Relaxed structures from a DFT study of an O vacancy near the interface of amorphous Al2O3 on amorphous InGa3Zn2O8

They can include metastable forms and reference structures, such as a clean host or a free molecule. Learned potentials proposed many of the starting structures, and made any amorphous part.

A reaction's end (Al52Ga30HIn10O157Zn20, charge +1), relaxed in r2SCAN:
270
Lattice="11 0 0 0 11 0 0 0 25.3497" pbc="T T T"
Ga 8.351 3.898 0.221
O 7.854 9.376 0.218
O 0.273 9.906 0.282
In 2.501 3.908 0.439
Zn 7.545 0.325 0.701
Zn 3.587 0.679 0.686
O 5.588 7.202 0.698
Ga 9.578 9.095 0.918
Ga 5.53 5.239 0.955
Ga 3.444 7.352 0.997
O 8.947 5.465 1.124
O 5.781 3.198 1.205
O 3.675 5.475 1.157
In 10.981 6.195 1.237
O 1.517 7.729 1.188
O 8.971 2.822 1.606
O 2.982 2.293 1.675
Zn 10.917 2.868 1.698
O 3.293 10.09 1.716
O 0.355 0.988 1.767
Zn 1.439 9.709 1.895
O 8.979 10.558 2.122
O 6.264 0.355 2.179
O 0.783 4.466 2.311
O 9.863 7.8 2.317
Ga 6.032 2.099 2.613
Zn 8.294 6.415 2.718
O 6.009 5.518 2.787
O 3.938 7.818 2.783
O 7.257 8 3.089
Ga 10.28 0.375 3.158
Zn 8.681 3.691 3.255
Ga 5.625 7.289 3.347
Ga 3.86 9.857 3.436
Ga 2.821 2.013 3.456
In 7.29 10.015 3.452
O 0.379 9.835 3.595
O 7.272 2.467 3.938
O 4.645 2.551 3.858
Zn 4.772 4.586 3.891
O 0.951 6.728 3.859
Ga 10.71 8.076 3.947
O 2.88 0.341 4.121
Ga 1.264 4.824 4.058
O 10.015 1.87 4.27
O 8.737 5.265 4.263
Zn 2.794 7.141 4.313
O 5.428 9.755 4.384
O 1.748 2.953 4.573
O 3.106 5.218 4.659
O 8.675 10.694 4.898
O 2.964 8.908 5.045
Zn 1.615 10.34 5.11
Ga 8.323 1.54 5.192
O 5.191 7.211 5.181
Ga 5.511 2.463 5.543
O 5.912 4.28 5.604
O 10.077 8.028 5.645
Zn 10.737 2.922 5.827
O 0.527 4.724 5.806
Ga 4.641 8.852 5.963
O 6.677 1.16 6.11
In 7.825 5.023 6.149
Zn 4.817 5.852 6.438
O 8.767 2.913 6.465
In 2.465 3.892 6.499
Zn 10.772 6.343 6.585
O 4.068 2.453 6.715
In 9.14 9.592 6.664
O 0.593 10.322 6.69
O 4.576 10.446 6.983
O 7.121 9.163 7.197
O 0.997 2.506 7.42
O 9.17 5.812 7.441
Ga 6.351 10.821 7.388
O 1.315 7.07 7.533
Zn 1.545 0.636 7.716
O 6.34 5.963 7.678
O 3.621 5.108 7.751
O 4.247 8.04 7.782
Ga 0.88 8.783 7.772
O 8.841 0.292 8.016
Ga 4.46 1.935 8.424
In 8.066 2.265 8.42
O 10.14 8.981 8.518
O 6.156 1.205 8.684
Zn 2.899 6.715 8.711
In 6.208 7.822 8.748
Ga 3.898 9.785 8.656
O 3.172 0.738 8.857
O 2.079 9.492 8.923
Ga 5.508 4.827 9.002
Ga 0.417 2.747 9.191
O 7.189 4.002 9.232
Zn 8.797 5.211 9.205
O 9.704 3.286 9.452
O 0.309 0.867 9.596
O 5.543 9.728 9.596
O 4.525 3.3 9.65
Ga 9.653 10.922 9.685
O 1.64 3.925 9.915
O 7.835 7.331 9.943
Ga 9.558 7.943 9.926
O 4.915 6.311 9.975
Zn 1.958 0.042 10.325
O 10.161 6.27 10.301
Zn 6.357 0.277 10.52
O 8.301 1.045 10.509
O 2.246 6.869 10.724
Ga 3.147 3.327 10.863
O 9.802 9.513 11.002
In 0.75 5.374 11.214
O 3.033 9.805 11.309
O 2.564 1.709 11.533
In 9.033 2.766 11.507
Ga 4.334 6.415 11.739
Zn 7.73 6.421 11.692
Ga 2.201 8.33 11.932
O 5.437 1.02 12.06
O 10.872 3.477 12.073
O 3.63 4.641 12.081
O 8.194 4.593 12.135
H 10.779 0.749 12.272
O 6.002 6.957 12.432
Zn 3.793 0.138 12.508
Ga 1.144 1.359 12.729
Ga 9.834 9.096 12.838
O 3.473 7.513 13.031
O 8.442 7.899 12.972
O 0.595 8.293 12.984
O 0.618 5.577 13.302
Ga 6.389 1.716 13.44
O 8.283 1.745 13.451
O 2.111 10.968 13.529
Ga 6.682 8.27 13.58
O 6.208 3.549 13.704
Al 0.093 3.975 13.839
Zn 4.34 4.128 13.761
Al 7.845 4.304 13.823
O 6.517 10.067 13.87
O 1.207 2.599 14.02
Al 0.694 7.017 14.267
O 9.766 10.115 14.4
O 9.45 3.952 14.591
Ga 9.3 0.902 14.819
O 7.487 5.729 14.81
Al 3.742 7.502 14.852
O 4.239 5.7 14.994
O 5.569 1.381 15.147
O 5.774 7.657 15.16
O 3.42 9.268 15.194
Al 2.089 10.447 15.186
O 2.09 6.776 15.262
O 10.324 7.301 15.319
O 3.322 3.406 15.427
Al 6.4 10.823 15.427
Al 5.868 5.863 15.699
Al 1.494 2.477 15.791
O 0.819 4.243 15.759
Al 2.541 5.091 15.799
Al 8.76 6.553 15.808
O 10.492 1.869 15.93
Al 10.001 9.023 15.943
O 0.706 9.667 16.046
O 8.008 0.307 16.05
O 2.332 0.949 16.06
O 8.31 8.294 16.127
Al 4.812 2.711 16.179
Al 9.804 3.549 16.395
O 5.834 4.169 16.495
O 5.731 9.791 16.639
Al 6.659 8.258 16.815
O 9.021 5.17 16.921
Al 4.086 9.289 16.866
O 8.107 2.849 16.988
O 4.088 7.563 17.05
O 6.783 6.411 17.207
Al 7.355 4.414 17.393
Al 7.981 1.211 17.594
O 2.618 5.244 17.557
O 4.37 1.964 17.676
O 1.601 2.576 17.747
O 2.912 10.196 17.669
Al 1.178 9.622 17.796
Al 2.743 1.029 17.923
Al 2.888 6.905 18.144
O 10.274 9.13 18.129
O 10.383 3.474 18.189
O 1.465 7.941 18.22
O 6.567 0.602 18.41
Al 1.277 4.317 18.372
O 9.432 0.836 18.514
Al 10.99 1.81 18.54
O 6.952 8.538 18.545
O 0.958 0.229 18.583
O 0.211 5.721 18.587
Al 9.554 5.052 18.97
Al 7.339 6.83 18.99
Al 10.837 7.432 18.967
O 7.59 4.781 19.106
O 9.088 6.857 19.082
Al 5.184 1.545 19.241
Al 9.547 10.266 19.366
Al 6.434 10.014 19.524
O 4.731 9.348 19.584
O 3.438 0.946 19.68
O 3.517 6.762 19.766
O 1.97 4.239 20.082
O 6.022 6.427 20.111
O 0.549 1.917 20.247
O 6.041 2.888 20.15
O 8.066 10.179 20.262
Al 1.073 0.168 20.482
Al 6.205 4.68 20.55
Al 4.947 7.829 20.585
O 2.167 9.744 20.593
O 5.723 0.439 20.673
O 9.873 4.697 20.687
O 0.267 7.485 20.686
Al 3.847 10.47 20.684
O 10.539 10.323 20.785
Al 3.018 5.487 20.852
Al 1.388 3.026 21.265
O 4.445 4.586 21.401
O 6.337 8.701 21.427
Al 6.644 1.783 21.508
Al 1.799 8.158 21.54
Al 0.129 5.82 21.565
O 3.676 8.205 21.862
Al 7.708 9.612 21.905
O 8.326 2.348 21.963
O 7.263 4.876 22.036
O 1.885 6.256 21.952
Al 8.94 4.197 22.142
O 1.082 0.43 22.278
O 2.765 2.447 22.269
O 0.504 3.991 22.406
O 3.967 10.916 22.504
Al 10.71 10.195 22.603
Al 4.205 3.387 22.683
O 9.179 9.065 22.728
O 9.855 6.025 22.788
O 7.181 0.133 22.851
O 5.694 2.45 22.86
O 0.9 8.843 23.041
Al 2.553 0.826 23.063
Al 6.646 5.769 23.444
O 5.079 6.405 23.387
Al 8.54 1.408 23.478
Al 4.275 7.915 23.47
Al 5.444 10.824 23.522
Al 9.321 7.477 23.554
O 10.022 0.492 23.888
O 9.313 3.727 23.932
O 7.641 7.128 24.019
Al 0.078 3.973 24.08
O 5.481 9.141 24.08
O 4.096 3.496 24.44
O 2.961 8.035 24.633
O 2.142 0.557 24.715
Al 5.745 2.598 24.781
O 6.686 4.595 24.828
Al 1.13 8.402 24.785
O 5.165 0.863 24.915
O 7.569 1.932 24.877
O 0.962 5.179 24.994
O 10.338 7.713 24.99
O 0.554 2.607 25.095
Al 6.644 8.206 25.054
Al 0.436 0.762 25.246

A reaction's end (Al52Ga30HIn10O157Zn20, charge +1), relaxed in r2SCAN:
270
Lattice="11 0 0 0 11 0 0 0 25.3497" pbc="T T T"
Ga 8.369 3.899 0.229
O 7.874 9.383 0.235
O 0.298 9.92 0.296
In 2.529 3.904 0.426
Zn 7.559 0.336 0.701
Zn 3.619 0.67 0.671
O 5.623 7.198 0.745
Ga 9.598 9.101 0.927
Ga 5.548 5.236 0.962
Ga 3.449 7.345 1.009
O 8.96 5.462 1.145
O 5.799 3.19 1.211
O 3.692 5.471 1.163
In 10.99 6.197 1.234
O 1.525 7.733 1.204
O 8.981 2.814 1.617
O 3.004 2.289 1.668
Zn 10.925 2.886 1.685
O 3.306 10.103 1.732
O 0.381 1.007 1.769
Zn 1.457 9.701 1.91
O 8.99 10.56 2.142
O 6.261 0.339 2.164
O 0.785 4.475 2.322
O 9.867 7.797 2.322
Ga 6.013 2.078 2.617
Zn 8.307 6.399 2.741
O 6.001 5.49 2.808
O 3.938 7.818 2.793
Ga 10.303 0.387 3.144
O 7.262 7.978 3.133
Zn 8.659 3.65 3.275
Ga 5.623 7.264 3.342
Ga 2.798 1.996 3.441
In 7.28 10.001 3.441
Ga 3.861 9.857 3.455
O 0.377 9.833 3.602
O 4.626 2.515 3.87
Zn 4.751 4.551 3.888
O 0.952 6.724 3.892
O 7.252 2.414 3.955
Ga 10.709 8.074 3.952
O 2.859 0.335 4.13
Ga 1.257 4.818 4.072
O 9.988 1.826 4.299
O 8.71 5.225 4.282
Zn 2.8 7.136 4.33
O 5.425 9.785 4.413
O 1.735 2.938 4.57
O 3.099 5.203 4.684
O 8.597 10.658 4.952
O 2.966 8.907 5.055
Zn 1.606 10.327 5.125
Ga 8.287 1.5 5.221
O 5.17 7.209 5.179
Ga 5.456 2.421 5.572
O 5.867 4.234 5.613
O 10.041 7.996 5.635
Zn 10.693 2.902 5.836
O 0.505 4.692 5.818
Ga 4.647 8.854 5.982
O 6.653 1.181 6.217
In 7.774 4.993 6.157
Zn 4.776 5.832 6.408
O 8.742 2.878 6.485
In 2.424 3.843 6.511
Zn 10.727 6.31 6.581
O 4.012 2.401 6.75
In 9.035 9.506 6.665
O 0.576 10.302 6.7
O 4.532 10.434 7.034
O 7.014 9.099 7.204
O 0.927 2.459 7.446
O 9.128 5.779 7.45
O 1.283 7.041 7.51
Ga 6.316 10.788 7.457
Zn 1.522 0.608 7.713
O 6.284 5.923 7.666
O 3.606 5.059 7.752
O 4.193 8.015 7.785
Ga 0.838 8.754 7.761
O 8.685 0.203 8.061
In 7.949 2.216 8.4
Ga 4.383 1.877 8.468
O 10.078 8.894 8.46
Zn 2.861 6.694 8.676
Ga 3.83 9.743 8.69
O 6.064 1.146 8.769
In 6.135 7.757 8.775
O 3.078 0.698 8.913
Ga 5.381 4.764 8.959
O 2.01 9.437 8.964
Ga 0.301 2.685 9.204
O 7.069 3.942 9.207
Zn 8.689 5.16 9.198
O 9.585 3.226 9.46
O 0.147 0.825 9.68
O 4.396 3.245 9.693
O 5.464 9.656 9.651
Ga 9.502 10.873 9.73
Ga 9.513 7.834 9.843
O 1.526 3.869 9.913
O 7.795 7.205 9.915
O 4.854 6.252 9.951
O 10.151 6.189 10.271
Zn 1.806 0.005 10.36
Zn 6.217 0.216 10.616
O 8.184 0.954 10.598
O 2.249 6.853 10.696
Ga 3.003 3.224 10.898
O 9.725 9.4 10.956
In 0.768 5.366 11.194
O 2.928 9.821 11.362
In 8.931 2.732 11.492
O 2.275 1.668 11.596
Zn 7.628 6.311 11.686
Ga 4.243 6.372 11.699
Ga 2.172 8.299 11.918
O 5.186 1.041 12.067
O 3.434 4.626 12.056
O 10.841 3.255 12.15
O 8.187 4.561 12.156
O 5.917 6.964 12.35
Zn 3.478 0.249 12.543
Ga 9.772 8.842 12.732
Ga 0.754 1.493 12.897
O 0.556 8.175 12.919
O 3.421 7.468 13.024
O 8.383 7.728 12.971
O 0.555 5.54 13.265
Ga 6.123 1.894 13.356
O 7.987 2.15 13.431
Ga 6.632 8.254 13.49
O 1.726 10.954 13.544
O 5.967 3.707 13.676
O 6.654 10.056 13.726
Al 7.812 4.097 13.825
Zn 4.09 4.177 13.774
Al 0.123 3.968 13.89
O 1.384 2.736 14.068
H 10.806 10.199 14.21
Al 0.69 6.963 14.261
O 9.907 9.842 14.336
Ga 9.53 1.276 14.586
O 9.505 3.827 14.644
O 7.536 5.606 14.788
Al 3.741 7.52 14.84
O 4.224 5.733 15.037
O 5.59 1.391 15.105
O 5.805 7.632 15.088
O 3.442 9.341 15.082
Al 2.09 10.505 15.188
O 2.09 6.815 15.258
Al 6.582 10.883 15.255
O 10.366 7.23 15.367
O 3.337 3.463 15.529
Al 5.912 5.81 15.621
O 8.198 0.449 15.819
O 0.845 4.339 15.824
Al 8.758 6.523 15.767
Al 1.565 2.547 15.856
Al 2.559 5.158 15.875
O 2.414 0.993 16.043
O 8.346 8.284 16.076
Al 10.064 8.923 16.075
O 0.745 9.685 16.058
O 10.694 1.962 16.151
Al 4.864 2.728 16.157
Al 9.92 3.621 16.469
O 5.895 4.158 16.485
O 5.844 9.845 16.461
Al 6.678 8.261 16.721
Al 4.179 9.398 16.719
O 9.075 5.207 16.936
O 8.204 2.889 17
O 4.114 7.679 16.993
O 6.816 6.422 17.141
Al 7.413 4.43 17.38
Al 8.101 1.213 17.456
O 2.667 5.337 17.616
O 3.023 10.232 17.633
O 4.458 1.977 17.656
O 1.717 2.636 17.78
Al 1.286 9.661 17.791
Al 2.832 1.074 17.923
O 10.297 9.131 18.078
Al 2.975 7.004 18.162
O 1.519 7.996 18.247
O 6.672 0.619 18.302
O 10.464 3.538 18.256
Al 0.05 1.828 18.437
Al 1.32 4.37 18.411
O 6.957 8.574 18.448
O 9.486 0.819 18.473
O 1.042 0.253 18.552
O 0.25 5.777 18.612
Al 7.368 6.873 18.935
Al 9.59 5.106 18.987
Al 10.881 7.469 18.983
O 7.631 4.833 19.089
O 9.116 6.916 19.083
Al 5.284 1.589 19.205
Al 9.569 10.267 19.343
Al 6.502 10.093 19.39
O 3.543 0.972 19.66
O 4.846 9.382 19.651
O 3.574 6.825 19.79
O 6.096 2.948 20.125
O 2.005 4.283 20.108
O 6.073 6.478 20.083
O 0.596 1.935 20.197
O 8.085 10.082 20.229
Al 1.097 0.199 20.459
Al 6.258 4.737 20.535
O 5.861 0.496 20.609
Al 5.022 7.864 20.649
O 2.217 9.783 20.577
O 9.896 4.753 20.702
O 0.304 7.534 20.7
Al 3.897 10.504 20.67
O 10.568 10.341 20.756
Al 3.06 5.532 20.856
Al 1.405 3.04 21.251
O 4.492 4.631 21.399
Al 6.693 1.851 21.484
Al 1.844 8.192 21.548
Al 0.162 5.859 21.571
O 6.363 8.611 21.624
O 3.702 8.236 21.892
Al 7.726 9.592 21.901
O 8.369 2.371 21.976
O 7.297 4.91 22.04
O 1.916 6.287 21.958
Al 8.981 4.237 22.16
O 1.114 0.454 22.256
O 2.797 2.47 22.251
O 0.517 3.994 22.405
O 4.033 10.959 22.473
Al 10.742 10.21 22.586
Al 4.238 3.413 22.666
O 9.218 9.079 22.721
O 5.732 2.482 22.843
O 9.896 6.055 22.803
O 7.221 0.121 22.857
Al 2.593 0.845 23.04
O 0.94 8.878 23.047
O 5.095 6.413 23.442
Al 8.557 1.387 23.469
Al 6.668 5.787 23.457
Al 4.303 7.933 23.496
Al 5.488 10.821 23.524
Al 9.339 7.498 23.563
O 10.057 0.499 23.879
O 9.339 3.773 23.951
Al 0.104 3.985 24.08
O 7.67 7.132 24.056
O 5.472 9.164 24.158
O 4.122 3.506 24.427
O 2.174 0.564 24.693
O 2.975 8.035 24.651
Al 5.774 2.615 24.769
O 6.702 4.591 24.834
Al 1.151 8.418 24.791
O 5.192 0.883 24.898
O 7.601 1.937 24.871
O 0.99 5.184 25.001
O 10.362 7.731 24.996
O 0.58 2.615 25.094
Al 6.66 8.21 25.081
Al 0.47 0.77 25.238

A reaction's end (Al52Ga30HIn10O157Zn20, charge +1), relaxed in HSE06:
270
Lattice="11 0 0 0 11 0 0 0 25.3497" pbc="T T T"
Ga 8.351 3.929 0.205
O 7.845 9.368 0.209
O 0.262 9.904 0.269
In 2.516 3.908 0.407
O 5.576 7.206 0.645
Zn 7.501 0.308 0.686
Zn 3.569 0.681 0.677
Ga 5.529 5.256 0.944
Ga 9.568 9.096 0.905
Ga 3.454 7.352 0.974
O 3.675 5.477 1.11
O 8.941 5.493 1.101
O 5.78 3.201 1.192
In 10.97 6.202 1.212
O 1.516 7.723 1.162
O 8.975 2.858 1.58
Zn 10.922 2.883 1.645
O 0.331 0.997 1.733
O 2.959 2.308 1.668
O 3.276 10.107 1.736
Zn 1.428 9.695 1.876
O 8.964 10.55 2.121
O 6.265 0.368 2.199
O 0.732 4.492 2.31
O 9.861 7.81 2.3
Ga 6.031 2.116 2.608
Zn 8.282 6.425 2.705
O 5.983 5.544 2.774
O 3.941 7.814 2.761
Ga 10.268 0.391 3.121
O 7.24 8.005 3.088
Zn 8.681 3.685 3.246
Ga 5.613 7.306 3.384
Ga 3.853 9.87 3.444
In 7.281 10.011 3.448
Ga 2.821 2.026 3.452
O 0.364 9.854 3.578
O 4.641 2.572 3.846
O 7.265 2.483 3.931
Zn 4.761 4.612 3.897
O 0.921 6.753 3.872
Ga 10.685 8.102 3.936
Ga 1.234 4.84 4.041
O 2.892 0.362 4.131
O 8.701 5.266 4.248
O 9.986 1.85 4.268
Zn 2.776 7.143 4.273
O 5.422 9.7 4.37
O 1.731 2.959 4.556
O 3.069 5.221 4.609
O 8.617 10.691 4.917
O 2.957 8.908 5.019
Zn 1.606 10.339 5.087
Ga 8.291 1.535 5.186
O 5.163 7.18 5.208
Ga 5.483 2.48 5.537
O 5.899 4.292 5.611
O 10.031 8.065 5.624
Zn 10.711 2.915 5.824
O 0.48 4.724 5.771
Ga 4.611 8.826 5.964
O 6.633 1.163 6.082
In 7.814 5 6.122
O 8.732 2.901 6.466
In 2.421 3.898 6.461
Zn 4.798 5.833 6.513
Zn 10.74 6.366 6.542
O 4.051 2.482 6.711
In 9.106 9.604 6.673
O 0.607 10.346 6.683
O 4.553 10.426 6.967
O 7.107 9.184 7.229
O 0.986 2.521 7.419
O 9.137 5.805 7.404
Ga 6.315 10.833 7.365
O 1.236 7.119 7.529
Zn 1.554 0.654 7.72
O 3.47 5.145 7.7
O 6.319 5.921 7.745
O 4.24 8.03 7.798
Ga 0.855 8.831 7.782
O 8.864 0.309 8.019
Ga 4.46 1.97 8.413
In 8.09 2.256 8.435
O 10.118 9.015 8.53
Ga 3.893 9.786 8.646
O 6.155 1.223 8.661
Zn 2.803 6.706 8.694
In 6.188 7.829 8.766
O 3.188 0.763 8.853
O 2.081 9.523 8.913
Ga 5.625 4.83 9.137
Ga 0.442 2.745 9.2
Zn 8.862 5.193 9.176
O 7.262 3.979 9.328
O 9.735 3.283 9.447
O 0.33 0.873 9.597
O 4.53 3.344 9.629
O 5.524 9.742 9.591
Ga 9.675 10.934 9.687
Ga 9.54 7.97 9.934
O 1.637 3.921 9.964
O 4.954 6.307 10.037
O 7.816 7.38 9.961
Zn 1.992 0.064 10.335
O 10.129 6.288 10.315
Zn 6.361 0.289 10.506
O 8.321 1.065 10.502
O 2.17 6.866 10.702
Ga 3.167 3.348 10.875
O 9.811 9.527 11.016
In 0.711 5.376 11.224
O 3.008 9.793 11.333
O 2.608 1.722 11.548
In 9.02 2.791 11.502
Zn 7.773 6.446 11.712
Ga 4.41 6.4 11.8
Ga 2.204 8.294 11.924
O 5.474 0.993 12.081
O 10.844 3.493 12.086
O 3.695 4.635 12.096
O 8.188 4.597 12.161
H 10.858 0.732 12.25
Zn 3.832 0.095 12.521
O 6.049 6.96 12.486
Ga 1.208 1.344 12.759
Ga 9.864 9.105 12.85
O 3.487 7.493 13.027
O 8.471 7.917 12.993
O 0.609 8.284 12.999
O 0.612 5.571 13.31
Ga 6.416 1.695 13.464
O 8.303 1.729 13.458
Ga 6.722 8.274 13.627
O 2.171 10.978 13.575
O 6.23 3.526 13.729
Al 0.085 3.969 13.846
Zn 4.364 4.108 13.789
Al 7.852 4.301 13.845
O 6.528 10.064 13.91
O 1.203 2.601 14.031
Al 0.697 7.005 14.278
O 9.783 10.116 14.416
O 9.452 3.948 14.613
Ga 9.304 0.898 14.836
O 7.498 5.721 14.838
Al 3.749 7.488 14.864
O 4.255 5.696 15.007
O 5.58 1.374 15.167
O 5.794 7.651 15.188
O 3.439 9.247 15.212
Al 2.119 10.438 15.224
O 2.1 6.756 15.257
O 10.331 7.291 15.334
O 3.337 3.402 15.436
Al 6.405 10.82 15.463
Al 5.878 5.861 15.721
Al 1.484 2.475 15.803
O 0.83 4.238 15.77
Al 2.549 5.078 15.808
Al 8.768 6.546 15.834
O 10.495 1.87 15.94
Al 10.017 9.013 15.943
O 8.014 0.311 16.068
O 2.327 0.955 16.077
O 8.326 8.288 16.143
O 0.719 9.653 16.053
Al 4.822 2.705 16.197
Al 9.806 3.541 16.41
O 5.842 4.165 16.513
O 5.74 9.776 16.664
Al 6.676 8.25 16.834
O 9.032 5.162 16.942
Al 4.099 9.265 16.89
O 8.115 2.848 17.009
O 4.088 7.541 17.06
O 6.8 6.402 17.221
Al 7.364 4.412 17.404
Al 7.986 1.209 17.612
O 2.615 5.236 17.563
O 2.907 10.19 17.648
O 4.374 1.955 17.686
O 1.604 2.572 17.756
Al 1.18 9.612 17.803
Al 2.745 1.023 17.927
Al 2.883 6.892 18.149
O 10.286 9.123 18.136
O 10.396 3.473 18.198
O 1.47 7.935 18.232
O 6.576 0.595 18.424
Al 1.272 4.312 18.373
O 9.448 0.836 18.512
Al 0.002 1.807 18.539
O 0.965 0.222 18.585
O 0.216 5.719 18.597
O 6.955 8.518 18.564
Al 9.56 5.051 18.973
Al 7.346 6.814 19.005
Al 10.84 7.427 18.975
O 7.59 4.778 19.117
O 9.094 6.849 19.087
Al 5.19 1.523 19.244
Al 9.562 10.269 19.36
O 4.716 9.341 19.559
Al 6.436 9.981 19.563
O 3.443 0.927 19.677
O 3.526 6.747 19.765
O 1.972 4.239 20.083
O 6.028 6.419 20.126
O 0.559 1.911 20.245
O 6.041 2.876 20.155
O 8.084 10.194 20.255
Al 1.077 0.164 20.478
Al 6.205 4.668 20.554
Al 4.944 7.823 20.564
O 2.162 9.737 20.589
O 5.723 0.427 20.679
O 9.873 4.693 20.689
O 0.267 7.477 20.691
Al 3.842 10.45 20.679
O 10.546 10.319 20.781
Al 3.023 5.48 20.853
Al 1.393 3.024 21.258
O 4.445 4.569 21.4
O 6.345 8.745 21.355
Al 6.651 1.772 21.502
Al 1.796 8.154 21.533
Al 0.135 5.811 21.561
O 3.681 8.22 21.843
O 1.892 6.259 21.945
Al 7.718 9.627 21.891
O 8.325 2.35 21.96
O 7.261 4.867 22.037
Al 8.937 4.196 22.136
O 1.079 0.425 22.272
O 2.761 2.438 22.264
O 0.515 3.997 22.396
O 3.961 10.916 22.495
Al 10.711 10.193 22.593
Al 4.21 3.361 22.668
O 9.179 9.065 22.716
O 7.188 0.137 22.839
O 9.864 6.019 22.785
O 5.691 2.419 22.857
O 0.897 8.841 23.033
Al 2.547 0.818 23.052
O 5.088 6.43 23.34
Al 6.641 5.775 23.431
Al 8.54 1.416 23.474
Al 9.328 7.476 23.536
Al 4.276 7.931 23.453
Al 5.445 10.843 23.497
O 10.018 0.491 23.873
O 9.314 3.723 23.922
O 7.643 7.135 23.986
O 5.494 9.153 24.037
Al 0.078 3.971 24.062
O 4.101 3.481 24.421
O 2.966 8.051 24.62
O 2.135 0.548 24.701
Al 5.747 2.586 24.776
O 6.683 4.611 24.823
Al 1.129 8.406 24.773
O 5.166 0.851 24.916
O 7.563 1.924 24.868
O 0.96 5.158 24.997
O 10.337 7.717 24.974
Al 6.641 8.208 25.017
O 0.56 2.6 25.061
Al 0.428 0.76 25.222
